Relaxed structures: BeP2

Films of BeP2 with (001) faces were cut to different thicknesses. Each has the bulk's composition, and bare surfaces. The in-plane lattice was held at the bulk's, and all atoms relaxed.

BeP2 (P41212), relaxed in HSE06:
{"group": "P4_12_12", "cell": {"a": 4.781, "c": 17.093}, "sites": [["Be", "8b", 0.1473, 0.3428, 0.3029], ["P", "8b", 0.0087, 0.9833, 0.6256], ["P", "8b", 0.1692, 0.6793, 0.0527]]}

The (001) surface of BeP2 (P41212), 4.2 Å film, relaxed in HSE06:
6
Lattice="4.7795 0 0 0 4.7795 0 0 0 15.4797" pbc="T T F"
P 3.92 3.288 6.353
Be 0.579 1.819 6.9
P 0.024 4.736 7.714
P 2.414 2.433 7.766
Be 2.969 0.571 8.58
P 1.53 3.881 9.127

The (001) surface of BeP2 (P41212), 4.2 Å film, relaxed in PBEsol:
6
Lattice="4.7687 0 0 0 4.7687 0 0 0 15.4797" pbc="T T F"
P 3.908 3.302 6.336
Be 0.571 1.833 6.916
P 0.034 4.729 7.714
P 2.419 2.424 7.766
Be 2.955 0.551 8.563
P 1.524 3.851 9.144

The (001) surface of BeP2 (P41212), 4.2 Å film, relaxed in r2SCAN:
6
Lattice="4.7991 0 0 0 4.7991 0 0 0 15.4797" pbc="T T F"
P 3.937 3.304 6.352
Be 0.581 1.828 6.901
P 0.023 4.758 7.709
P 2.423 2.441 7.77
Be 2.981 0.571 8.579
P 1.538 3.894 9.128

The (001) surface of BeP2 (P41212), 8.5 Å film, relaxed in HSE06:
12
Lattice="4.7795 0 0 0 4.7795 0 0 0 19.7289" pbc="T T F"
P 3.818 3.291 6.347
Be 0.487 1.828 6.877
P 2.339 2.383 7.741
P 4.664 4.77 7.702
Be 3.09 0.765 8.959
P 1.527 3.983 8.967
P 3.983 1.527 10.762
Be 0.765 3.09 10.77
P 2.383 2.339 11.988
P 4.77 4.664 12.027
Be 1.828 0.487 12.852
P 3.291 3.818 13.382

The (001) surface of BeP2 (P41212), 8.5 Å film, relaxed in PBEsol:
12
Lattice="4.7687 0 0 0 4.7687 0 0 0 19.7289" pbc="T T F"
P 3.791 3.304 6.341
Be 0.465 1.845 6.897
P 4.646 0 7.709
P 2.329 2.375 7.75
Be 3.077 0.765 8.966
P 1.525 3.981 8.981
P 3.981 1.525 10.748
Be 0.765 3.077 10.763
P 2.375 2.329 11.979
P 0 4.646 12.02
Be 1.845 0.465 12.832
P 3.304 3.791 13.388

The (001) surface of BeP2 (P41212), 8.5 Å film, relaxed in r2SCAN:
12
Lattice="4.7991 0 0 0 4.7991 0 0 0 19.7289" pbc="T T F"
P 3.832 3.308 6.345
Be 0.486 1.837 6.873
P 2.343 2.394 7.74
P 4.685 4.79 7.694
Be 3.103 0.768 8.955
P 1.534 3.998 8.969
P 3.998 1.534 10.76
Be 0.768 3.103 10.774
P 2.394 2.343 11.989
P 4.79 4.685 12.035
Be 1.837 0.486 12.856
P 3.308 3.832 13.384

The (001) surface of BeP2 (P41212), 12.7 Å film, relaxed in HSE06:
18
Lattice="4.7795 0 0 0 4.7795 0 0 0 23.9782" pbc="T T F"
P 3.815 3.255 6.336
Be 0.484 1.792 6.865
P 2.335 2.347 7.729
P 4.66 4.734 7.691
Be 3.085 0.729 8.949
P 1.522 3.947 8.955
P 3.971 1.5 10.753
Be 0.751 3.061 10.757
P 2.348 2.277 11.978
P 0.041 4.667 12
Be 1.639 0.671 13.221
P 3.198 3.89 13.225
P 0.867 1.557 15.023
Be 4.084 3.119 15.029
P 0.055 4.737 16.249
P 2.509 2.345 16.287
Be 1.906 4.181 17.113
P 3.354 0.865 17.643

The (001) surface of BeP2 (P41212), 12.7 Å film, relaxed in PBEsol:
18
Lattice="4.7687 0 0 0 4.7687 0 0 0 23.9782" pbc="T T F"
P 3.782 3.262 6.34
Be 0.457 1.804 6.895
P 2.32 2.334 7.749
P 4.636 4.728 7.709
Be 3.068 0.724 8.967
P 1.516 3.939 8.98
P 3.965 1.494 10.749
Be 0.743 3.042 10.76
P 2.333 2.261 11.977
P 0.052 4.646 12.001
Be 1.642 0.657 13.218
P 3.188 3.878 13.229
P 0.869 1.555 14.998
Be 4.085 3.108 15.011
P 0.065 4.718 16.229
P 2.517 2.344 16.27
Be 1.928 4.188 17.083
P 3.371 0.878 17.638

The (001) surface of BeP2 (P41212), 12.7 Å film, relaxed in r2SCAN:
18
Lattice="4.7991 0 0 0 4.7991 0 0 0 23.9782" pbc="T T F"
P 3.827 3.271 6.331
Be 0.48 1.8 6.858
P 2.337 2.357 7.725
P 4.678 4.754 7.681
Be 3.096 0.732 8.943
P 1.527 3.961 8.954
P 3.986 1.505 10.749
Be 0.753 3.073 10.758
P 2.36 2.285 11.976
P 0.04 4.685 12.002
Be 1.647 0.673 13.22
P 3.213 3.904 13.229
P 0.873 1.562 15.024
Be 4.103 3.131 15.035
P 2.52 2.355 16.298
P 0.062 4.756 16.253
Be 1.919 4.2 17.12
P 3.372 0.871 17.648

The (001) surface of BeP2 (P41212), 17.0 Å film, relaxed in HSE06:
24
Lattice="4.7795 0 0 0 4.7795 0 0 0 28.2274" pbc="T T F"
P 3.841 3.261 6.324
Be 0.51 1.798 6.853
P 2.361 2.353 7.718
P 4.687 4.741 7.679
Be 3.112 0.736 8.938
P 1.549 3.953 8.944
P 3.997 1.506 10.741
Be 0.777 3.067 10.746
P 2.374 2.283 11.967
P 0.068 4.673 11.988
Be 1.665 0.677 13.21
P 3.224 3.896 13.214
P 0.884 1.555 15.014
Be 4.102 3.114 15.017
P 0.107 4.712 16.239
P 2.496 2.405 16.261
P 3.273 0.782 17.486
Be 1.712 4.003 17.482
Be 4.044 1.668 19.29
P 0.826 3.23 19.284
P 0.039 0.093 20.548
P 2.426 2.418 20.51
Be 2.982 4.269 21.374
P 1.518 0.938 21.904

The (001) surface of BeP2 (P41212), 17.0 Å film, relaxed in PBEsol:
24
Lattice="4.7687 0 0 0 4.7687 0 0 0 28.2274" pbc="T T F"
P 3.815 3.27 6.339
Be 0.49 1.811 6.894
P 2.352 2.341 7.748
P 4.669 4.736 7.708
Be 3.1 0.731 8.966
P 1.548 3.946 8.98
P 3.996 1.5 10.749
Be 0.774 3.048 10.758
P 2.362 2.267 11.977
P 0.082 4.651 12
Be 1.671 0.662 13.219
P 3.218 3.883 13.228
P 0.886 1.55 14.999
Be 4.107 3.097 15.008
P 0.118 4.687 16.228
P 2.502 2.407 16.251
P 3.269 0.773 17.479
Be 1.721 3.995 17.469
P 0.822 3.221 19.248
Be 4.038 1.669 19.261
P 0.033 0.1 20.52
P 2.427 2.416 20.479
Be 2.957 4.279 21.333
P 1.499 0.954 21.888

The (001) surface of BeP2 (P41212), 17.0 Å film, relaxed in r2SCAN:
24
Lattice="4.7991 0 0 0 4.7991 0 0 0 28.2274" pbc="T T F"
P 3.854 3.277 6.316
Be 0.508 1.806 6.844
P 2.365 2.363 7.711
P 4.706 4.76 7.666
Be 3.124 0.738 8.929
P 1.554 3.967 8.94
P 4.012 1.511 10.735
Be 0.779 3.078 10.744
P 2.386 2.29 11.962
P 0.066 4.69 11.988
Be 1.673 0.678 13.208
P 3.24 3.909 13.215
P 0.89 1.559 15.013
Be 4.122 3.126 15.02
P 0.109 4.733 16.24
P 2.509 2.413 16.265
P 3.289 0.787 17.492
Be 1.721 4.02 17.484
Be 4.061 1.676 19.298
P 0.832 3.245 19.287
P 2.436 2.434 20.516
P 0.039 0.093 20.561
Be 2.993 4.291 21.383
P 1.522 0.945 21.911
